Relaxed structures from a DFT study of the aqueous equilibrium [MoF2(OH)2(H2O)2] + HF ⇌ [MoF3(OH)(H2O)2] + H2O

They can include metastable forms and fragments. Learned potentials proposed many of the starting structures.

A dissolved species (3 F, 5 H, 1 Mo and 3 O atoms, triplet), relaxed in B3LYP-D4 in a continuum of water:
12
pbc="F F F"
Mo -0.29 -0.598 -0.298
F -1.488 0.723 -1.034
F 0.733 -1.434 1.109
F -1.732 -1.934 -0.144
O 1.311 0.884 -0.471
O 0.344 -1.476 -1.842
O -1.097 0.422 1.567
H 1.951 0.945 0.259
H 1.054 1.799 -0.682
H 1.129 -1.089 -2.272
H -0.514 0.419 2.345
H -1.402 1.339 1.463

A dissolved species (3 F, 3 H, 1 Mo and 2 O atoms, triplet), relaxed in B3LYP-D4 in a continuum of water:
9
pbc="F F F"
Mo -0.115 0.749 0.279
F 0.774 1.677 -1.115
F -1.995 0.664 0.516
F 0.044 2.283 1.491
O 0.935 -0.336 1.382
O -0.362 -0.892 -1.165
H 0.44 -1.201 -1.621
H 1.098 -1.252 1.084
H -0.819 -1.692 -0.853

A dissolved species (3 F, 5 H, 1 Mo and 3 O atoms, triplet), relaxed in B3LYP-D4 in a continuum of water:
12
pbc="F F F"
Mo -0.555 0.014 0.619
F -0.915 0.937 2.277
F -2.303 -0.822 0.76
F 0.471 -1.467 1.367
O -0.218 -1.224 -1.183
O -0.893 1.39 -0.656
O 1.453 0.938 0.642
H 0.356 -1.997 -1.042
H 0.12 -0.775 -1.977
H -1.399 1.162 -1.456
H 2.208 0.337 0.763
H 1.676 1.508 -0.115

A dissolved species (3 F, 5 H, 1 Mo and 3 O atoms, triplet), relaxed in B3LYP-D4 in a continuum of water:
12
pbc="F F F"
Mo 0.167 0.508 0.637
F -0.159 2.317 1.231
F 1.403 0.296 2.122
F -1.364 -0.327 1.512
O 1.361 0.802 -0.819
O 0.524 -1.624 0.157
O -1.354 0.832 -0.929
H -1.072 0.686 -1.849
H 2.143 0.227 -0.896
H 0.73 -1.837 -0.77
H -0.183 -2.236 0.426
H -2.196 0.356 -0.822

A dissolved species (3 F, 5 H, 1 Mo and 3 O atoms, singlet), relaxed in B3LYP-D4 in a continuum of water:
12
pbc="F F F"
Mo -0.537 -0.047 0.538
F -1.684 1.362 -0.019
F -2.111 -1.215 0.83
F -0.674 0.589 2.411
O -0.64 -0.587 -1.566
O 0.999 1.463 0.232
O 0.792 -1.283 0.746
H -0.988 -1.459 -1.819
H 1.63 -1.624 0.394
H 0.09 -0.385 -2.174
H 1.569 1.445 -0.554
H 1.554 1.742 0.98

A dissolved species (3 F, 5 H, 1 Mo and 3 O atoms, singlet), relaxed in B3LYP-D4 in a continuum of water:
12
pbc="F F F"
Mo 0.669 0.262 -0.271
F 0.047 1.38 -1.676
F 2.06 -0.477 -1.476
F 1.938 1.676 0.301
O -0.735 -1.149 -1.152
O -0.879 1.293 0.86
O 0.863 -0.884 1.138
H -0.408 -2.004 -1.48
H 0.402 -1.441 1.785
H -0.635 1.803 1.651
H -1.724 0.856 1.055
H -1.598 -1.316 -0.738

A dissolved species with 12 outer waters (3 F, 29 H, 1 Mo and 15 O atoms, triplet), relaxed in B3LYP-D4 in a continuum of water:
48
pbc="F F F"
Mo 0.28 -0.935 -1.2
F -0.156 0.419 -2.544
F 0.6 -1.968 0.434
F -1.627 -1.57 -1.153
O 2.277 -0.186 -1.172
O 0.733 -2.325 -2.379
O -0.189 0.672 0.223
H 2.728 -0.193 -0.281
H 2.423 0.73 -1.558
H 1.696 -2.584 -2.414
H 0.278 0.587 1.106
H -1.143 0.889 0.438
O -1.362 2.873 -2.609
H -0.769 3.243 -1.921
H -1.007 1.967 -2.718
O 2.612 2.252 -2.14
H 1.959 2.751 -1.59
H 3.478 2.621 -1.911
O -5.15 -2.672 1.666
H -5.758 -2.294 1.014
H -4.294 -2.206 1.508
O -3.722 2.488 -1.305
H -2.893 2.635 -1.834
H -4.268 1.896 -1.844
O -2.723 -1.406 1.311
H -2.854 -0.432 1.258
H -2.327 -1.613 0.434
O 3.356 -0.262 1.271
H 2.576 -0.054 1.841
H 4.037 0.39 1.496
O 0.992 0.303 2.567
H 0.952 1.05 3.183
H 0.367 -0.386 2.925
O -0.803 -1.57 3.295
H -1.499 -1.538 2.591
H -1.274 -1.399 4.124
O -2.69 1.312 0.873
H -2.727 1.959 1.593
H -3.135 1.741 0.09
O 3.318 -3.156 -2.195
H 3.943 -2.49 -2.519
H 3.362 -3.088 -1.208
O 0.572 3.243 -0.618
H 0.332 2.373 -0.225
H 0.668 3.856 0.126
O 3.147 -2.986 0.554
H 3.503 -2.125 0.855
H 2.184 -2.812 0.561

A dissolved species with 12 outer waters (3 F, 29 H, 1 Mo and 15 O atoms, triplet), relaxed in B3LYP-D4 in a continuum of water:
48
pbc="F F F"
Mo 0.085 -1.525 -0.208
F -1.172 -1.018 -1.622
F 0.889 -1.709 1.535
F -0.93 -3.244 0.09
O 1.139 0.33 -0.411
O 1.339 -2.44 -1.263
O -1.463 -0.446 0.962
H 1.346 0.742 0.475
H 0.671 1.041 -0.936
H 2.084 -1.924 -1.69
H -1.174 -0.134 1.862
H -1.858 0.349 0.512
O -2.465 1.751 -0.256
H -3.234 1.582 -0.87
H -2.764 2.432 0.367
O -0.916 1.955 -4.351
H -1.349 2.771 -4.642
H -0.643 2.129 -3.418
O -0.22 2.239 -1.687
H 0.138 3.115 -1.476
H -1.065 2.162 -1.17
O -2.677 -0.084 -3.699
H -2.149 -0.502 -2.989
H -2.093 0.643 -4.023
O -0.56 0.342 3.369
H -1.116 0.939 3.892
H -0.541 -0.527 3.859
O 3.946 -0.2 1.93
H 4.576 0.1 2.601
H 3.137 0.347 2.069
O -4.411 1.161 -2.016
H -4.794 1.935 -2.455
H -3.842 0.722 -2.705
O -0.601 -2.087 4.516
H -1.002 -2.663 3.815
H 0.288 -2.443 4.659
O 4.832 0.227 -0.622
H 4.789 1.183 -0.773
H 4.512 0.099 0.307
O 1.628 1.287 2.039
H 0.867 0.989 2.598
H 1.7 2.245 2.164
O 3.374 -1.153 -2.467
H 3.024 -0.502 -3.094
H 3.884 -0.622 -1.803
O -1.847 -3.576 2.59
H -1.502 -3.488 1.67
H -1.861 -4.529 2.765

A dissolved species (2 F, 6 H, 1 Mo and 4 O atoms, triplet), relaxed in B3LYP-D4 in a continuum of water:
13
pbc="F F F"
Mo -0.302 -0.037 -0.599
F -0.397 -1.992 -0.45
F 0.247 -0.12 -2.498
O 1.825 -0.683 -0.047
O -2.086 0.346 -1.15
O 0.493 1.69 -0.297
O -0.928 0.05 1.502
H 2.301 -0.094 0.561
H 1.093 2.022 -0.987
H -2.739 0.451 -0.435
H 1.894 -1.575 0.331
H -0.489 0.718 2.058
H -0.911 -0.778 2.011

A dissolved species (2 F, 4 H, 1 Mo and 3 O atoms, triplet), relaxed in B3LYP-D4 in a continuum of water:
10
pbc="F F F"
Mo -0.317 -0.627 -0.379
F -0.53 -2.131 -1.635
F -2.168 -0.685 0.108
O 1.027 -1.556 0.58
O -0.152 1.008 1.079
O 0.28 0.514 -1.768
H 0.724 1.416 1.19
H 0.496 1.43 -1.511
H 1.42 -1.112 1.354
H -0.781 1.743 0.981

A dissolved species (2 F, 6 H, 1 Mo and 4 O atoms, triplet), relaxed in B3LYP-D4 in a continuum of water:
13
pbc="F F F"
Mo -0.242 -0.042 -0.714
F -0.457 -1.99 -0.617
F 0.323 -0.102 -2.609
O 1.821 -0.849 -0.134
O -1.992 0.473 -1.266
O 0.688 1.623 -0.435
O -0.905 -0.03 1.379
H 2.377 -0.264 0.407
H 0.613 2.023 0.448
H -2.657 0.584 -0.563
H 1.821 -1.714 0.308
H -1.018 0.843 1.794
H -0.372 -0.554 2.002

A dissolved species (2 F, 6 H, 1 Mo and 4 O atoms, triplet), relaxed in B3LYP-D4 in a continuum of water:
13
pbc="F F F"
Mo 0.674 0.325 -0.092
F 0.061 1.207 -1.735
F 1.801 1.863 0.434
O -1.161 1.542 0.534
O 2.228 -0.566 -0.745
O 0.518 -0.243 1.742
O -0.566 -1.364 -0.739
H -1.69 1.18 1.264
H -1.786 1.753 -0.18
H 2.084 -1.439 -1.152
H 0.015 -1.056 1.921
H -0.769 -2.055 -0.084
H -1.411 -1.147 -1.17

A dissolved species (2 F, 4 H, 1 Mo and 3 O atoms, singlet), relaxed in B3LYP-D4 in a continuum of water:
10
pbc="F F F"
Mo 0.161 -0.38 0.114
F -0.713 -0.086 -1.646
F 0.259 1.178 1.344
O 0.789 -1.878 0.551
O 1.857 0.513 -0.817
O -1.839 -0.562 0.83
H 1.888 0.65 -1.779
H 2.33 1.253 -0.398
H -2.15 -0.042 1.591
H -2.583 -0.647 0.209

A dissolved species (2 F, 6 H, 1 Mo and 4 O atoms, singlet), relaxed in B3LYP-D4 in a continuum of water:
13
pbc="F F F"
Mo 0.792 -0.198 0.221
F -0.364 -0.583 1.851
F 0.914 0.531 -1.671
O 0.065 -2.008 -0.639
O -1.451 0.543 -0.34
O 2.342 -0.716 0.632
O 0.909 1.813 0.908
H -0.082 -2.082 -1.597
H -0.618 -2.541 -0.198
H -2.157 0.085 0.143
H -1.695 0.489 -1.278
H 0.942 2.557 0.282
H 0.404 2.109 1.685

A dissolved species with 12 outer waters (2 F, 30 H, 1 Mo and 16 O atoms, triplet), relaxed in B3LYP-D4 in a continuum of water:
49
pbc="F F F"
Mo -1.655 -0.77 -0.616
F -1.743 -2.686 -0.074
F -1.253 -1.331 -2.507
O 0.48 -1.144 -0.142
O -3.488 -0.605 -1.062
O -1.05 1.061 -0.891
O -2.087 -0.262 1.436
H 0.859 -0.643 0.632
H -0.711 1.333 -1.785
H -4.096 -0.169 -0.413
H 0.797 -2.086 -0.015
H -2.299 0.695 1.543
H -1.413 -0.508 2.133
O -0.257 -1.003 3.221
H -0.355 -0.708 4.138
H 0.56 -0.572 2.869
O -0.626 -3.599 2.229
H -0.463 -2.751 2.697
H -1.164 -3.329 1.454
O 2.614 -0.26 -1.778
H 2.565 0.724 -1.785
H 1.819 -0.539 -1.273
O 0.846 -0.623 -4.021
H 0.091 -0.968 -3.491
H 1.583 -0.584 -3.378
O 4.055 -0.523 0.603
H 4.806 0.088 0.623
H 3.676 -0.439 -0.305
O -5.097 0.913 0.594
H -4.362 1.535 0.787
H -5.301 0.497 1.445
O -2.735 2.339 0.908
H -2.44 3.174 1.3
H -2.142 2.161 0.143
O 0.797 2.408 0.566
H 0.056 1.936 0.101
H 0.399 3.185 0.986
O 0.044 1.947 -3.25
H 0.319 1.095 -3.662
H 0.866 2.278 -2.829
O 1.393 -3.594 0.372
H 2.286 -3.524 0.742
H 0.794 -3.728 1.15
O 2.31 2.51 -1.701
H 3.025 3.163 -1.734
H 1.862 2.627 -0.828
O 1.721 0.196 1.848
H 2.629 -0.006 1.512
H 1.483 1.091 1.505

A dissolved species with 12 outer waters (2 F, 30 H, 1 Mo and 16 O atoms, triplet), relaxed in B3LYP-D4 in a continuum of water:
49
pbc="F F F"
Mo -0.162 -1.11 -1.249
F 0.083 -3.028 -0.726
F 0.988 -1.447 -2.875
O 1.651 -1.041 0.013
O -1.719 -1.439 -2.315
O 0.031 0.792 -1.355
O -1.362 -0.73 0.484
H 1.895 -0.12 0.299
H 0.608 1.22 -2.037
H -2.569 -1.415 -1.843
H 1.562 -1.559 0.864
H -1.028 0.047 1.015
H -1.418 -1.492 1.137
O 2.689 3.191 -1.049
H 2.289 2.857 -1.889
H 3.633 3.302 -1.24
O 2.175 1.441 0.927
H 2.897 1.499 1.572
H 2.392 2.098 0.209
O -0.335 1.244 1.969
H -0.798 2.095 1.94
H 0.572 1.413 1.605
O -1.88 2.67 -1.12
H -1.191 1.955 -1.093
H -1.63 3.285 -0.413
O -1.355 -2.71 2.213
H -1.639 -3.543 1.772
H -1.865 -2.57 3.048
O 1.374 2.271 -3.243
H 0.553 2.762 -3.491
H 1.532 1.584 -3.935
O -2.375 -1.884 4.593
H -1.699 -1.161 4.578
H -3.231 -1.432 4.543
O 1.794 0.112 -4.863
H 1.468 -0.512 -4.171
H 1.169 0.023 -5.599
O 1.342 -2.355 2.322
H 1.507 -1.741 3.055
H 0.367 -2.523 2.35
O -0.328 -0.073 4.401
H -0.242 0.586 5.105
H -0.328 0.444 3.561
O -1.033 3.566 -3.599
H -1.395 3.342 -2.706
H -0.968 4.533 -3.611
O -1.708 -4.709 0.382
H -1.03 -4.176 -0.092
H -1.283 -5.563 0.556

A dissolved species with 12 outer waters (1 F, 25 H and 12 O atoms, singlet), relaxed in B3LYP-D4 in a continuum of water:
38
pbc="F F F"
F -1.703 1.778 -1.585
H -1.945 1.47 -0.579
O 2.513 1.676 1.59
H 1.647 1.185 1.569
H 3.187 0.979 1.593
O 0.631 -1.507 -0.251
H 0.698 -0.788 -0.924
H -0.195 -1.988 -0.486
O 2.126 2.014 4.362
H 2.367 1.985 3.407
H 2.96 1.873 4.835
O 0.338 -0.095 4.349
H 0.792 -0.915 4.599
H 1.015 0.617 4.458
O 0.576 -1.009 -4.18
H 0.606 -0.499 -5.003
H 0.701 -0.345 -3.455
O -3.576 -1.195 0.394
H -3.755 -1.623 1.245
H -2.957 -1.806 -0.081
O -1.774 -2.715 -0.995
H -1.847 -3.679 -0.927
H -1.838 -2.507 -1.966
O -1.883 -2.06 -3.613
H -2.537 -1.36 -3.763
H -1.011 -1.654 -3.861
O -2.213 1.101 0.624
H -1.349 0.854 1.062
H -2.739 0.253 0.577
O 0.142 0.356 1.644
H 0.315 -0.436 1.068
H 0.148 0.054 2.585
O 0.716 0.628 -2.027
H 1.404 1.278 -1.74
H -0.147 1.081 -1.9
O 2.545 2.447 -1.083
H 3.447 2.33 -1.418
H 2.597 2.222 -0.123

A dissolved species (3 F, 5 H, 1 Mo and 3 O atoms, triplet), relaxed in B3LYP-D4 in a continuum of water:
12
pbc="F F F"
Mo -0.514 -0.108 -0.496
F -2.395 -0.634 -0.768
F -1.008 1.664 0.085
F 0.051 -1.932 -0.224
O 1.574 0.475 -0.202
O -0.322 0.11 -2.36
O -0.832 -0.391 1.738
H 1.749 1.292 0.296
H 2.184 -0.195 0.152
H 0.555 0.394 -2.679
H -0.743 0.403 2.291
H -0.299 -1.079 2.168

A dissolved species (3 F, 5 H, 1 Mo and 3 O atoms, triplet), relaxed in B3LYP-D4 in a continuum of water:
12
pbc="F F F"
Mo 0.819 0.118 0.016
F 2.324 -0.002 1.222
F 2 0.936 -1.292
F 0.931 -1.699 -0.686
O -0.388 -0.921 1.544
O -0.093 1.642 0.707
O -0.773 0.176 -1.518
H -0.568 -1.864 1.381
H -1.242 -0.516 1.774
H -0.435 2.299 0.074
H -1.647 0.497 -1.239
H -0.928 -0.666 -1.982

A dissolved species (3 F, 5 H, 1 Mo and 3 O atoms, singlet), relaxed in B3LYP-D4 in a continuum of water:
12
pbc="F F F"
Mo 0.096 -0.074 -0.582
F 1.548 -1.213 -0.239
F -0.338 -1.003 -2.272
F -1.546 0.841 -0.578
O 1.064 1.244 -1.626
O 0.583 0.954 1.204
O -1.058 -1.633 0.489
H 1.465 1.967 -1.112
H 1.068 1.797 1.241
H 0.257 0.747 2.095
H -1.715 -2.164 0.01
H -1.426 -1.462 1.371

A dissolved species (3 F, 7 H, 1 Mo and 4 O atoms, singlet), relaxed in B3LYP-D4 in a continuum of water:
15
pbc="F F F"
Mo -0.074 0.221 0.335
F -0.652 2.091 0.213
F 1.29 -0.928 -0.337
F -1.954 0.145 0.877
O -0.595 -1.932 0.934
O -0.867 0.078 -1.735
O 0.689 0.369 2.116
O 1.718 1.525 -0.284
H -0.334 -2.592 0.27
H -1.562 -2.001 1.014
H -1.203 -0.768 -2.072
H -0.392 0.501 -2.469
H 0.39 -0.33 2.723
H 1.377 2.41 -0.498
H 2.168 1.212 -1.087

A dissolved species with 12 outer waters (3 F, 29 H, 1 Mo and 15 O atoms, triplet), relaxed in B3LYP-D4 in a continuum of water:
48
pbc="F F F"
Mo 0.405 -2.048 0.038
F -1.119 -1.993 -1.157
F -0.664 -3.198 1.29
F 1.689 -1.647 1.451
O -0.548 -0.296 0.93
O 1.391 -0.77 -1.368
O 1.271 -3.582 -0.664
H 2.029 -0.09 -0.999
H 0.091 0.42 1.213
H 1.938 -3.43 -1.358
H -1.192 0.19 0.333
H 0.751 -0.263 -1.946
O -3.332 -2.08 -2.747
H -2.508 -2.248 -2.247
H -3.846 -1.543 -2.105
O -0.39 0.643 -2.8
H -0.02 1.443 -3.203
H -0.92 0.198 -3.516
O 2.087 2.25 3.936
H 1.687 2.141 3.036
H 2.173 3.207 4.062
O 4.465 0.905 3.854
H 3.637 1.447 3.905
H 5.184 1.55 3.777
O 3.008 1.043 -0.294
H 3.599 1.563 -0.858
H 3.585 0.537 0.346
O 1.029 1.791 1.469
H 1.739 1.687 0.794
H 0.387 2.452 1.108
O -1.03 3.332 0.538
H -1.52 2.613 0.077
H -0.861 4.001 -0.143
O 4.198 -0.515 1.509
H 3.359 -1.008 1.601
H 4.306 -0.022 2.36
O -3.296 -2.445 1.352
H -3.457 -2.143 2.259
H -2.347 -2.704 1.337
O -1.964 -0.609 -4.599
H -2.561 -1.109 -3.985
H -2.541 0.014 -5.066
O -2.114 1.101 -0.683
H -2.937 0.557 -0.721
H -1.613 0.95 -1.519
O -4.218 -0.649 -0.523
H -3.906 -1.275 0.179
H -5.105 -0.367 -0.255

A dissolved species with 12 outer waters (3 F, 29 H, 1 Mo and 15 O atoms, triplet), relaxed in B3LYP-D4 in a continuum of water:
48
pbc="F F F"
Mo -1.202 -0.931 -1.073
F -2.354 0.219 -2.154
F -2.762 -2.107 -0.578
F -0.224 -1.712 0.419
O -1.843 0.493 0.499
O 0.469 0.353 -1.44
O -0.676 -2.138 -2.407
H 1.001 0.55 -0.609
H -1.261 0.54 1.309
H 0.183 -1.968 -2.895
H -1.963 1.435 0.206
H 0.234 1.258 -1.805
O -0.168 2.799 -2.242
H 0.573 3.399 -2.066
H -0.852 3.022 -1.565
O 1.806 0.948 0.776
H 2.071 1.894 0.691
H 1.133 0.906 1.495
O 2.446 -1.747 0.724
H 1.487 -1.856 0.54
H 2.519 -0.772 0.813
O 1.903 -2.948 3.188
H 2.225 -2.501 2.371
H 2.516 -2.671 3.886
O -2.627 -2.911 2.028
H -2.694 -2.61 1.093
H -3.499 -2.733 2.411
O -0.229 0.608 2.621
H -0.455 1.275 3.287
H -0.353 -0.284 3.061
O 1.665 -1.801 -3.689
H 1.767 -0.874 -3.953
H 2.359 -1.946 -2.995
O -0.608 -1.821 3.645
H 0.243 -2.288 3.474
H -1.276 -2.233 3.048
O -2.187 3.032 -0.401
H -3.014 2.912 -0.933
H -2.359 3.755 0.222
O 3.517 -2.32 -1.753
H 3.169 -2.103 -0.852
H 4.323 -1.79 -1.845
O 2.504 3.596 0.434
H 1.713 4.146 0.309
H 3.015 3.72 -0.382
O -4.231 2.177 -1.956
H -4.351 2.619 -2.811
H -3.655 1.407 -2.144
